Relaxed surfaces of Pt3Al7 (Im-3m)

Miller indices refer to the conventional cell with roughly a = 8.7 Å. A slab's termination, or an adsorbate's site, needn't be the most stable one. Unless it was free, the lattice is the bulk crystal's, which may come from another functional.

A (111) slab (70 Al and 30 Pt atoms), relaxed in r2SCAN:
100
Lattice="12.3556 0 0 6.1778 10.7002 0 0 0 26.6614" pbc="T T F"
Al 0 0 7.413
Pt 2.126 1.228 7.942
Pt 10.229 1.228 7.942
Pt 6.178 8.245 7.942
Al 12.356 4.941 7.993
Al 10.457 8.23 7.993
Al 14.255 8.23 7.993
Al 4.453 0.663 8.412
Al 7.902 0.663 8.412
Al 2.801 3.525 8.412
Al 9.555 3.525 8.412
Al 4.526 6.512 8.412
Al 7.83 6.512 8.412
Al 12.356 2.397 8.656
Al 8.254 9.502 8.656
Al 16.458 9.502 8.656
Pt 10.282 5.936 8.798
Pt 14.429 5.936 8.798
Pt 12.356 9.528 8.798
Al 12.356 7.133 9.593
Al 6.178 3.567 9.679
Pt 6.178 1.157 10.29
Pt 4.091 4.772 10.29
Pt 8.265 4.772 10.29
Al 1.96 1.131 10.389
Al 10.396 1.131 10.389
Al 6.178 8.438 10.389
Al 10.803 4.513 10.894
Al 13.908 4.513 10.894
Al 9.31 7.099 10.894
Al 15.401 7.099 10.894
Al 10.863 9.788 10.894
Al 13.848 9.788 10.894
Al 4.159 2.401 11.213
Al 8.197 2.401 11.213
Pt 12.356 2.442 11.236
Al 6.178 5.898 11.213
Pt 8.292 9.479 11.236
Pt 16.419 9.479 11.236
Al 0 0 12.01
Al 12.356 7.133 12.254
Al 6.178 1.242 12.837
Al 4.164 4.729 12.837
Al 8.191 4.729 12.837
Pt 12.356 4.685 12.921
Pt 10.235 8.358 12.921
Pt 14.476 8.358 12.921
Al 3.051 0 13.331
Al 9.305 0 13.331
Al 1.525 2.642 13.331
Al 10.83 2.642 13.331
Al 4.652 8.058 13.331
Al 7.703 8.058 13.331
Pt 4.057 2.342 13.741
Pt 8.298 2.342 13.741
Pt 6.178 6.016 13.741
Al 10.342 5.971 13.825
Al 14.369 5.971 13.825
Al 12.356 9.459 13.825
Al 6.178 3.567 14.408
Al 0 0 14.652
Pt 2.114 1.221 15.425
Pt 10.241 1.221 15.425
Al 12.356 4.802 15.449
Pt 6.178 8.259 15.425
Al 10.337 8.299 15.449
Al 14.375 8.299 15.449
Al 4.685 0.912 15.768
Al 7.671 0.912 15.768
Al 3.132 3.601 15.768
Al 9.223 3.601 15.768
Al 4.625 6.187 15.768
Al 7.731 6.187 15.768
Al 12.356 2.263 16.273
Al 8.137 9.569 16.273
Al 16.574 9.569 16.273
Pt 10.269 5.929 16.371
Pt 14.442 5.929 16.371
Pt 12.356 9.543 16.371
Al 12.356 7.133 16.982
Al 6.178 3.567 17.068
Pt 6.178 1.173 17.863
Pt 4.104 4.764 17.863
Pt 8.251 4.764 17.863
Al 2.076 1.198 18.005
Al 10.28 1.198 18.005
Al 6.178 8.303 18.005
Al 10.703 4.188 18.25
Al 14.008 4.188 18.25
Al 8.979 7.175 18.25
Al 15.732 7.175 18.25
Al 10.631 10.037 18.25
Al 14.08 10.037 18.25
Al 4.279 2.47 18.669
Al 8.077 2.47 18.669
Pt 12.356 2.455 18.719
Al 6.178 5.76 18.669
Pt 8.304 9.473 18.719
Pt 16.407 9.473 18.719
Al 0 0 19.249

A (110) slab (56 Al and 24 Pt atoms), relaxed in r2SCAN:
80
Lattice="8.7367 0 0 0 12.3556 0 0 0 26.5756" pbc="T T F"
Al 2.184 9.267 7.555
Al 6.553 9.267 7.555
Pt 0 8.415 8.111
Pt 4.368 10.118 8.111
Pt 4.368 1.97 8.217
Pt 0 4.208 8.217
Al 1.356 6.322 8.235
Al 7.381 6.322 8.235
Al 3.012 12.212 8.235
Al 5.724 12.212 8.235
Al 4.368 7.755 8.753
Al 0 10.779 8.753
Al 0 1.83 8.952
Al 4.368 4.348 8.952
Al 2.928 1.98 10.191
Al 5.808 1.98 10.191
Al 1.44 4.198 10.191
Al 7.297 4.198 10.191
Pt 2.968 6.182 10.151
Pt 5.769 6.182 10.151
Pt 1.4 12.351 10.151
Pt 7.336 12.351 10.151
Al 1.416 8.214 10.257
Al 7.32 8.214 10.257
Al 2.952 10.319 10.257
Al 5.785 10.319 10.257
Al 0 1.468 11.792
Al 4.368 4.71 11.792
Al 4.368 7.703 11.783
Al 0 10.83 11.783
Al 2.953 0.007 12.185
Al 5.784 0.007 12.185
Al 1.416 6.171 12.185
Al 7.321 6.171 12.185
Pt 4.368 2.112 12.257
Pt 0 4.066 12.257
Pt 0 8.279 12.336
Pt 4.368 10.255 12.336
Al 2.184 3.089 13.256
Al 6.553 3.089 13.256
Al 2.184 9.267 13.32
Al 6.553 9.267 13.32
Pt 0 2.101 14.24
Pt 4.368 4.077 14.24
Pt 4.368 8.29 14.319
Pt 0 10.244 14.319
Al 2.953 6.184 14.391
Al 5.784 6.184 14.391
Al 1.416 12.349 14.391
Al 7.321 12.349 14.391
Al 4.368 1.525 14.793
Al 0 4.652 14.793
Al 0 7.645 14.784
Al 4.368 10.888 14.784
Al 1.416 2.036 16.319
Al 7.32 2.036 16.319
Al 2.952 4.142 16.319
Al 5.785 4.142 16.319
Pt 2.968 0.004 16.424
Pt 5.769 0.004 16.424
Pt 1.4 6.174 16.424
Pt 7.336 6.174 16.424
Al 2.928 8.158 16.384
Al 5.808 8.158 16.384
Al 1.44 10.376 16.384
Al 7.297 10.376 16.384
Al 0 8.007 17.623
Al 4.368 10.526 17.623
Al 4.368 1.577 17.823
Al 0 4.601 17.823
Al 1.356 0.144 18.34
Al 7.381 0.144 18.34
Al 3.012 6.034 18.34
Al 5.724 6.034 18.34
Pt 4.368 8.148 18.358
Pt 0 10.386 18.358
Pt 0 2.238 18.465
Pt 4.368 3.94 18.465
Al 2.184 3.089 19.021
Al 6.553 3.089 19.021

A (211) slab (42 Al and 18 Pt atoms), relaxed in r2SCAN:
60
Lattice="7.5662 0 0 0 12.3556 0 0 0 24.9202" pbc="T T F"
Al 5.706 8.631 7.736
Al 3.16 8.172 7.998
Al 6.936 6.215 8.06
Al 1.438 1.717 8.298
Al 1.389 10.782 8.252
Pt 3.252 0.027 8.35
Pt 0.714 8.315 8.401
Al 3.219 4.282 8.548
Al 5.773 0.023 8.55
Pt 0.743 4.196 8.631
Al 4.263 2.071 9.417
Al 1.8 6.323 9.384
Pt 4.369 6.368 9.376
Pt 6.793 2.047 9.47
Al 4.196 10.311 9.46
Pt 6.736 10.32 9.473
Al 5.954 4.383 9.749
Al 6.373 7.916 10.266
Al 2.635 0.018 10.721
Al 7.55 0.007 10.678
Al 1.245 9.311 10.718
Al 1.126 3.128 10.83
Al 3.697 7.676 11.499
Al 3.68 4.741 11.56
Al 5.855 1.999 11.803
Pt 3.335 2.145 11.814
Al 5.852 10.396 11.825
Al 0.804 6.149 11.915
Pt 5.782 6.118 11.853
Pt 3.337 10.243 11.863
Al 4.24 0.029 13.005
Pt 6.828 0.06 13.068
Pt 1.709 4.033 13.106
Al 6.755 4.179 13.117
Al 6.759 8.137 13.096
Pt 1.708 8.291 13.057
Al 1.364 1.437 13.361
Al 1.347 10.858 13.421
Al 3.918 3.05 14.09
Al 2.409 6.159 14.199
Al 5.06 6.171 14.242
Al 3.799 9.222 14.202
Al 6.237 10.618 14.654
Al 6.656 1.795 15.172
Pt 5.817 4.131 15.45
Pt 5.874 8.213 15.447
Al 0.781 4.106 15.503
Al 0.848 8.223 15.461
Pt 0.675 12.165 15.544
Al 3.244 12.21 15.536
Pt 4.301 1.981 16.289
Al 1.825 1.896 16.372
Al 6.837 6.155 16.37
Pt 4.331 10.219 16.519
Al 3.607 4.461 16.622
Pt 1.792 6.151 16.57
Al 3.655 7.751 16.668
Al 1.884 10.361 16.922
Al 5.674 12.318 16.86
Al 6.905 9.902 17.185

A (321) slab (70 Al and 30 Pt atoms), relaxed in r2SCAN with the first 40 atoms held:
100
Lattice="7.5662 0 0 -2.5221 18.8734 0 0 0 26.5305" pbc="T T F"
Al 5.857 0.389 11.001
Pt -0.803 13.082 11.036
Pt 3.325 0.489 11.088
Al 4.232 12.956 11.08
Al 3.783 3.033 11.248
Al 1.261 7.752 11.248
Pt 5.848 4.504 11.78
Al 3.783 6.066 11.832
Al -0.084 10.785 11.832
Al 2.607 10.785 11.832
Al -1.261 15.503 11.832
Al 1.71 17.091 11.754
Al 0.813 4.479 11.91
Pt 4.241 17.066 11.884
Al 1.261 13.818 12.416
Al -1.261 18.536 12.416
Pt 1.719 2.207 12.576
Pt 3.325 8.488 12.627
Al 5.857 8.613 12.584
Al 6.754 2.307 12.662
Al 5.857 12.522 13.336
Al -0.813 6.216 13.415
Pt 1.719 6.341 13.371
Pt 3.325 12.622 13.423
Al 3.783 1.011 13.583
Al 3.783 15.166 13.583
Al 4.232 10.351 14.089
Pt -1.719 16.637 14.115
Al 2.438 4.044 14.167
Al 5.129 4.044 14.167
Al 1.261 8.763 14.167
Pt -0.803 10.325 14.219
Al 0.813 16.612 14.245
Al 3.783 18.199 14.167
Al 3.783 7.078 14.751
Al 1.261 11.796 14.751
Al 0.813 1.873 14.919
Pt 1.719 14.34 14.911
Pt 5.848 1.748 14.962
Al -0.813 14.44 14.997
Pt 0.799 17.991 7.249
Al 3.282 17.822 7.319
Al 1.482 0.792 7.542
Pt 4.177 15.619 8.041
Al 1.691 15.783 8.008
Al -0.682 5.225 8.126
Al 3.196 3.181 8.236
Al 5.735 7.756 8.154
Pt 0.706 3.115 8.299
Al 3.201 7.161 8.434
Pt 6.751 0.765 8.649
Al 4.249 0.839 8.72
Pt 0.714 7.232 8.812
Al -1.406 14.551 9.034
Al 1.382 9.683 9.08
Al 5.956 3.068 9.384
Al 1.794 5.086 9.37
Pt 4.343 5.064 9.45
Pt 3.258 11.223 9.52
Al 4.977 17.437 9.508
Al 0.03 17.527 9.537
Al 5.776 11.233 9.663
Al 1.372 12.768 9.688
Al 1.056 1.633 10.241
Pt -0.828 9.032 10.241
Pt 0.804 15.231 10.246
Al 4.199 9.005 10.27
Al 3.319 15.298 10.323
Al 6.341 6.542 10.521
Al 6.251 8.288 15.474
Al 0.855 5.78 15.723
Al -0.824 18.376 15.717
Pt 5.882 5.786 15.772
Al 3.918 13.171 15.784
Pt 1.694 18.492 15.762
Al 3.74 2.098 16.315
Al 6.832 3.576 16.414
Pt 0.686 9.756 16.542
Al 2.425 16.184 16.451
Al 5.076 16.218 16.456
Pt 1.798 3.564 16.577
Al 3.229 9.744 16.627
Al -0.955 11.742 16.589
Al 3.635 5.164 16.889
Al 6.369 0.234 16.956
Pt 4.313 7.592 17.183
Pt -1.776 14.003 17.322
Al 0.745 13.998 17.306
Al 1.828 7.68 17.56
Pt 4.291 11.7 17.735
Al 1.266 1.564 17.832
Al -0.693 7.077 17.832
Al 1.807 11.636 17.778
Al 5.679 9.599 17.893
Al 0.754 17.977 18.047
Pt -1.791 18.088 18.092
Al 3.508 14.015 18.519
Al -0.83 15.844 18.674
Pt 1.706 15.775 18.773
Al 3.831 16.93 19.011
